Relaxed surfaces of GaLaSrO4 (Cmcm)

Miller indices refer to the conventional cell with roughly a = 5.4 Å, b = 12.7 Å, c = 5.4 Å. A slab's termination, or an adsorbate's site, needn't be the most stable one. Unless it was free, the lattice is the bulk crystal's, which may come from another functional.

A (001) slab (4 Ga, 4 La, 16 O and 4 Sr atoms), relaxed in r2SCAN:
28
Lattice="5.436 0 0 -2.718 6.3134 0 0 0 26.5163" pbc="T T F"
O 1.673 3.048 8.091
O -0.245 1.192 9.132
Sr 2.669 5.03 9.142
La 2.735 1.357 9.24
Ga 0.162 3.128 9.192
O -0.02 5.215 9.33
O 3.947 3.2 10.309
O 1.237 3.076 10.749
O 2.735 0.992 11.867
Sr -0.031 1.316 11.921
Ga 2.728 3.211 11.888
La -0.007 4.916 11.869
O 2.681 5.2 11.867
O -1.256 3.167 13.111
O 1.462 3.146 13.405
O -0.037 1.114 14.649
La 2.711 1.397 14.647
Ga 0.01 3.102 14.629
Sr 2.687 4.997 14.595
O 0.017 5.322 14.649
O 3.955 3.237 15.768
O 1.229 3.114 16.207
O 2.698 1.099 17.186
Ga 2.88 3.185 17.324
La 0.017 4.956 17.276
Sr -0.049 1.283 17.374
O 2.473 5.122 17.384
O -1.045 3.265 18.425

A (001) slab (4 Ga, 4 La, 16 O and 4 Sr atoms), relaxed in r2SCAN with the first 14 atoms held:
28
Lattice="5.436 0 0 -2.718 6.3134 0 0 0 25.1568" pbc="T T F"
O 0 1.103 10.539
La 2.718 1.393 10.539
Ga 0 3.09 10.539
Sr 2.718 4.976 10.539
O 0 5.336 10.539
O -1.359 3.157 11.899
O 1.359 3.157 11.899
O 2.718 0.978 13.258
Sr 0 1.337 13.258
Ga 2.718 3.223 13.258
La 0 4.921 13.258
O 2.718 5.211 13.258
O -1.359 3.157 14.618
O 1.359 3.157 14.618
Ga 2.718 3.32 7.69
O 2.718 5.282 7.898
Sr 0 1.308 7.958
La 0 5.023 8.053
O 2.718 0.85 8.169
O -1.328 3.186 9.065
O 1.328 3.186 9.065
O 0 5.391 15.674
O 0 1.036 15.812
La 2.718 1.365 16.019
Ga 0 2.982 16.06
Sr 2.718 4.924 16.085
O 1.463 3.009 17.247
O 3.973 3.009 17.247

A (010) slab (4 Ga, 4 La, 16 O and 4 Sr atoms), relaxed in r2SCAN with the first 8 atoms held:
28
Lattice="5.4382 0 0 0 5.436 0 0 0 26.3115" pbc="T T F"
Sr 1.36 0 11.818
La 4.079 2.718 11.763
O 4.079 0 12.053
O 1.36 2.718 12.178
O 4.079 2.718 14.133
O 1.36 0 14.259
Sr 4.079 0 14.493
La 1.36 2.718 14.548
O 1.36 2.718 7.921
O 4.079 0 7.968
Sr 4.079 2.718 8.146
La 1.36 0 8.308
Ga 1.36 2.718 9.913
Ga 4.079 0 9.997
O 0.017 1.359 9.994
O 2.702 1.359 9.994
O 0.017 4.077 9.994
O 2.702 4.077 9.994
Ga 1.36 0 16.315
O 2.736 1.359 16.317
O 5.422 1.359 16.317
O 2.736 4.077 16.317
O 5.422 4.077 16.317
Ga 4.079 2.718 16.399
La 4.079 0 18.004
Sr 1.36 2.718 18.166
O 1.36 0 18.344
O 4.079 2.718 18.391

A (130) slab (8 Ga, 8 La, 32 O and 8 Sr atoms), relaxed in r2SCAN:
56
Lattice="5.4382 0 0 0 10.3125 0 0 0 28.952" pbc="T T F"
O 4.04 7.698 7.402
La 3.797 9.666 8.41
O 1.251 2.878 8.773
Ga 4.025 6.612 8.798
Sr 4.045 3.303 8.928
O 1.626 9.761 8.949
O 2.682 5.517 9.397
O 5.364 5.554 9.467
Ga 1.3 4.326 9.969
O 4.117 1.021 10.107
Sr 1.291 7.627 10.185
O 4.001 7.946 10.2
La 1.281 1.202 10.475
O 2.668 3.421 11.067
O 5.365 3.497 11.13
La 3.948 5.506 11.803
Ga 4.023 2.392 11.994
O 1.492 5.905 12.137
O 1.245 9.15 12.081
Sr 4.027 9.387 12.227
O 2.66 1.24 12.697
O 5.373 1.281 12.771
Sr 1.302 3.483 13.343
O 3.977 3.66 13.547
Ga 1.302 0.17 13.564
O 4.117 7.038 13.646
La 1.281 7.32 13.94
O 2.66 9.421 14.443
O 5.379 9.488 14.509
La 4 1.276 15.012
O 1.398 1.558 15.306
O 1.258 4.936 15.405
Ga 4.021 8.427 15.388
Sr 4.021 5.113 15.609
O 2.654 7.315 16.181
O 5.379 7.357 16.255
Sr 1.307 9.522 16.725
O 4.211 2.692 16.815
O 3.964 9.759 16.871
Ga 1.303 6.205 16.958
La 1.229 3.09 17.149
O 2.646 5.1 17.822
O 5.387 5.175 17.885
La 4 7.394 18.477
O 1.282 0.65 18.752
Sr 4.01 0.969 18.767
O 1.398 7.575 18.845
Ga 4.019 4.27 18.983
O 2.645 3.043 19.485
O 5.401 3.079 19.555
Sr 1.326 5.294 20.024
O 4.345 9.148 20.003
Ga 1.306 1.985 20.154
O 3.97 5.719 20.179
La 1.078 9.242 20.542
O 1.321 0.898 21.55
